Relaxed structures: Pmc21 AlInN2(010) [wurtzite (10-10)] on Pmn21 Ag3AsS4(110)

4 cells of AlInN2(010) on 1 of Ag3AsS4(110), with [100] along [001]; the film is strained by −0.3% and −3.1% in the plane and +1.4% along its normal. The learned potential PET-MAD placed the film on the substrate, for up to three pairs of terminations. DFT then relaxed up to 6 Å on each side of the interface, with the rest of the substrate held and the rest of the film rigid, and the same atoms of each slab alone.

The interface (30 Ag, 32 Al, 10 As, 32 In, 64 N and 40 S atoms), relaxed in r2SCAN+rVV10:
208
Lattice="6.5578 0 0 0 10.4021 0 0 0 61.44" pbc="T T F"
S 2.798 2.769 6.787
S 5.921 5.579 7.327
Ag 0.498 3.378 7.444
Ag 3.591 4.848 7.867
S 2.797 9.885 7.874
S 5.715 1.354 8.184
As 3.52 1.472 8.38
Ag 0.576 9.774 8.889
As 0.047 6.075 9.329
S 2.232 6.231 9.388
S 5.712 8.028 9.826
Ag 3.195 8.555 9.903
Ag 0.325 2.278 10.273
S 2.84 2.079 10.411
S 5.893 4.583 10.78
Ag 3.326 4.545 10.973
Ag 6.533 8.968 12.006
S 2.553 8.712 12.29
Ag 3.615 0.571 12.391
S 6.068 1.024 12.388
Ag 0.336 5.274 12.944
S 2.789 5.317 13.395
As 3.467 7.378 13.769
S 5.651 7.382 13.765
As 0.188 1.609 14.399
S 2.372 1.605 14.403
S 6.068 3.67 14.774
Ag 3.615 3.713 15.225
S 2.789 7.963 15.78
Ag 0.336 8.416 15.777
S 5.832 0.275 15.879
Ag 3.254 0.018 16.163
Ag 6.533 4.303 17.179
S 2.553 4.047 17.463
Ag 3.615 6.307 17.564
S 6.068 6.761 17.561
Ag 0.336 0.608 18.117
S 2.789 0.652 18.568
As 3.467 2.713 18.942
S 5.651 2.716 18.939
As 0.188 7.345 19.573
S 2.372 7.342 19.577
S 6.068 9.406 19.947
Ag 3.615 9.45 20.398
S 2.789 3.297 20.954
Ag 0.336 3.75 20.951
S 5.832 6.011 21.052
Ag 3.254 5.755 21.336
Ag 6.533 10.039 22.353
S 2.553 9.783 22.637
Ag 3.615 1.642 22.738
S 6.068 2.095 22.735
Ag 0.336 6.345 23.29
S 2.789 6.388 23.742
As 3.467 8.449 24.116
S 5.651 8.453 24.112
As 0.188 2.679 24.746
S 2.372 2.676 24.75
S 6.068 4.74 25.12
Ag 3.615 4.784 25.572
S 2.789 9.033 26.127
Ag 0.336 9.487 26.124
S 5.832 1.345 26.225
Ag 3.235 1.081 26.448
Ag 6.543 5.035 27.658
S 6.116 7.646 27.727
Ag 3.612 7.256 27.833
S 2.584 4.942 27.876
Ag 0.631 1.537 28.258
S 3.017 1.393 28.911
As 3.423 3.475 29.307
S 5.606 3.706 29.62
As 0.018 8.626 29.641
S 2.241 8.34 29.919
S 6.016 0.207 30.026
S 2.221 3.89 31.101
S 5.395 7.454 31.054
Ag 2.526 6.407 31.446
Ag 2.658 10.082 31.591
Ag 5.95 4.946 31.678
In 2.816 2.789 33.4
In 6.085 8.001 33.449
N 2.812 0.661 33.489
N 6.09 0.698 33.543
In 6.093 2.765 33.482
N 6.096 5.843 33.619
N 2.809 5.936 33.619
In 2.816 8.047 33.629
Al 1.138 0.244 34.362
Al 4.481 0.239 34.36
Al 1.181 5.4 34.424
Al 4.441 5.406 34.417
N 1.203 3.539 34.549
N 4.42 3.545 34.544
N 1.117 8.781 34.581
N 4.496 8.783 34.596
N 1.185 0.947 36.118
N 4.433 0.951 36.114
N 1.161 6.154 36.146
N 4.453 6.153 36.143
Al 1.182 2.795 36.273
Al 4.436 2.797 36.273
Al 1.148 8.006 36.304
Al 4.463 8.007 36.307
N 6.087 3.265 37.145
In 2.81 0.233 37.248
In 6.086 0.258 37.233
N 2.809 3.285 37.161
N 2.804 8.474 37.152
N 6.085 8.494 37.176
In 2.808 5.442 37.256
In 6.086 5.421 37.258
In 2.808 2.833 39.275
In 6.087 2.833 39.275
In 2.808 8.034 39.275
In 6.087 8.034 39.275
N 2.808 0.675 39.371
N 6.087 0.675 39.371
N 2.808 5.876 39.371
N 6.087 5.876 39.371
Al 1.168 0.197 40.254
Al 4.447 0.197 40.254
Al 1.168 5.398 40.254
Al 4.447 5.398 40.254
N 1.169 3.54 40.405
N 4.447 3.54 40.405
N 1.169 8.741 40.405
N 4.447 8.741 40.405
N 1.169 0.937 41.965
N 4.447 0.937 41.965
N 1.169 6.138 41.965
N 4.447 6.138 41.965
Al 1.169 2.795 42.115
Al 4.448 2.795 42.115
Al 1.169 7.996 42.115
Al 4.448 7.996 42.115
N 2.808 3.274 42.998
N 6.087 3.274 42.998
N 2.808 8.475 42.998
N 6.087 8.475 42.998
In 2.808 0.232 43.097
In 6.087 0.232 43.097
In 2.808 5.433 43.097
In 6.087 5.433 43.097
In 2.808 2.833 45.118
In 6.087 2.833 45.118
In 2.808 8.034 45.118
In 6.087 8.034 45.118
N 2.808 0.675 45.215
N 6.087 0.675 45.215
N 2.808 5.876 45.215
N 6.087 5.876 45.215
Al 1.168 0.197 46.097
Al 4.447 0.197 46.097
Al 1.168 5.398 46.097
Al 4.447 5.398 46.097
N 1.169 3.54 46.248
N 4.447 3.54 46.248
N 1.169 8.741 46.248
N 4.447 8.741 46.248
N 1.169 0.937 47.809
N 4.447 0.937 47.809
N 1.169 6.138 47.809
N 4.447 6.138 47.809
Al 1.169 2.795 47.959
Al 4.448 2.795 47.959
Al 1.169 7.996 47.959
Al 4.448 7.996 47.959
N 2.808 3.274 48.842
N 6.087 3.274 48.842
N 2.808 8.475 48.842
N 6.087 8.475 48.842
In 2.808 0.232 48.94
In 6.087 0.232 48.94
In 2.808 5.433 48.94
In 6.087 5.433 48.94
N 2.809 0.685 51.042
N 6.088 0.685 51.042
In 2.809 2.846 50.963
In 6.088 2.846 50.963
N 2.809 5.886 51.042
N 6.088 5.886 51.042
In 2.809 8.047 50.963
In 6.088 8.047 50.963
Al 1.17 0.199 51.885
Al 4.449 0.199 51.885
Al 1.17 5.4 51.885
Al 4.449 5.4 51.885
N 1.17 3.552 52.087
N 4.449 3.552 52.087
N 1.17 8.753 52.087
N 4.449 8.753 52.087
N 1.169 0.963 53.621
N 4.448 0.963 53.621
N 1.169 6.164 53.621
N 4.448 6.164 53.621
Al 1.172 2.814 53.856
Al 4.45 2.814 53.856
Al 1.172 8.015 53.856
Al 4.45 8.015 53.856
In 2.808 0.089 54.576
In 6.087 0.089 54.576
In 2.808 5.29 54.576
In 6.087 5.29 54.576
N 2.81 3.246 54.678
N 6.089 3.246 54.678
N 2.81 8.447 54.678
N 6.089 8.447 54.678

The strained slab of Pmc21 AlInN2(010) [wurtzite (10-10)] alone (32 Al, 32 In and 64 N atoms), relaxed in r2SCAN+rVV10:
128
Lattice="6.5578 0 0 0 10.4021 0 0 0 34.56" pbc="T T F"
N 2.814 0.644 6.708
N 6.093 0.644 6.708
N 2.814 5.845 6.708
N 6.093 5.845 6.708
In 2.814 2.692 6.797
In 6.093 2.692 6.797
In 2.814 7.893 6.797
In 6.093 7.893 6.797
Al 1.175 0.214 7.514
Al 4.454 0.214 7.514
Al 1.175 5.415 7.514
Al 4.454 5.415 7.514
N 1.175 3.565 7.758
N 4.454 3.565 7.758
N 1.175 8.766 7.758
N 4.454 8.766 7.758
N 1.175 0.954 9.29
N 4.454 0.954 9.291
N 1.175 6.155 9.29
N 4.454 6.155 9.29
Al 1.175 2.8 9.489
Al 4.454 2.8 9.489
Al 1.175 8.001 9.489
Al 4.454 8.001 9.489
N 2.814 3.284 10.34
N 6.093 3.284 10.34
N 2.814 8.485 10.34
N 6.093 8.485 10.34
In 2.814 0.247 10.413
In 6.093 0.247 10.412
In 2.814 5.448 10.412
In 6.093 5.448 10.412
In 2.815 2.835 12.45
In 6.094 2.835 12.45
In 2.815 8.036 12.45
In 6.094 8.036 12.45
N 2.815 0.677 12.546
N 6.094 0.677 12.546
N 2.815 5.878 12.546
N 6.094 5.878 12.546
Al 1.175 0.198 13.429
Al 4.454 0.198 13.429
Al 1.175 5.399 13.429
Al 4.454 5.399 13.429
N 1.176 3.541 13.58
N 4.455 3.541 13.58
N 1.176 8.742 13.58
N 4.455 8.742 13.58
N 1.176 0.939 15.14
N 4.455 0.939 15.14
N 1.176 6.14 15.14
N 4.455 6.14 15.14
Al 1.176 2.797 15.29
Al 4.455 2.797 15.29
Al 1.176 7.998 15.29
Al 4.455 7.998 15.29
N 2.816 3.276 16.173
N 6.095 3.276 16.173
N 2.816 8.477 16.173
N 6.095 8.477 16.173
In 2.815 0.233 16.272
In 6.094 0.233 16.272
In 2.815 5.434 16.272
In 6.094 5.434 16.272
In 2.815 2.835 18.293
In 6.094 2.835 18.293
In 2.815 8.036 18.293
In 6.094 8.036 18.293
N 2.815 0.677 18.39
N 6.094 0.677 18.39
N 2.815 5.878 18.39
N 6.094 5.878 18.39
Al 1.175 0.198 19.272
Al 4.454 0.198 19.272
Al 1.175 5.399 19.272
Al 4.454 5.399 19.272
N 1.176 3.541 19.424
N 4.455 3.541 19.424
N 1.176 8.742 19.424
N 4.455 8.742 19.424
N 1.176 0.939 20.984
N 4.455 0.939 20.984
N 1.176 6.14 20.984
N 4.455 6.14 20.984
Al 1.176 2.797 21.134
Al 4.455 2.797 21.134
Al 1.176 7.998 21.134
Al 4.455 7.998 21.134
N 2.816 3.276 22.017
N 6.095 3.276 22.017
N 2.816 8.477 22.017
N 6.095 8.477 22.017
In 2.815 0.233 22.115
In 6.094 0.233 22.115
In 2.815 5.434 22.115
In 6.094 5.434 22.115
In 2.816 2.848 24.138
In 6.095 2.848 24.138
In 2.816 8.049 24.138
In 6.095 8.049 24.138
N 2.817 0.687 24.217
N 6.095 0.687 24.217
N 2.817 5.888 24.217
N 6.095 5.888 24.217
Al 1.177 0.201 25.06
Al 4.456 0.201 25.06
Al 1.177 5.402 25.06
Al 4.456 5.402 25.06
N 1.177 3.554 25.262
N 4.456 3.554 25.262
N 1.177 8.755 25.262
N 4.456 8.755 25.262
N 1.177 0.964 26.796
N 4.455 0.964 26.796
N 1.177 6.165 26.796
N 4.455 6.165 26.796
Al 1.179 2.816 27.032
Al 4.458 2.816 27.032
Al 1.179 8.017 27.032
Al 4.458 8.017 27.032
In 2.816 0.091 27.751
In 6.095 0.091 27.751
In 2.816 5.292 27.751
In 6.095 5.292 27.751
N 2.818 3.248 27.853
N 6.096 3.248 27.853
N 2.818 8.449 27.853
N 6.096 8.449 27.853
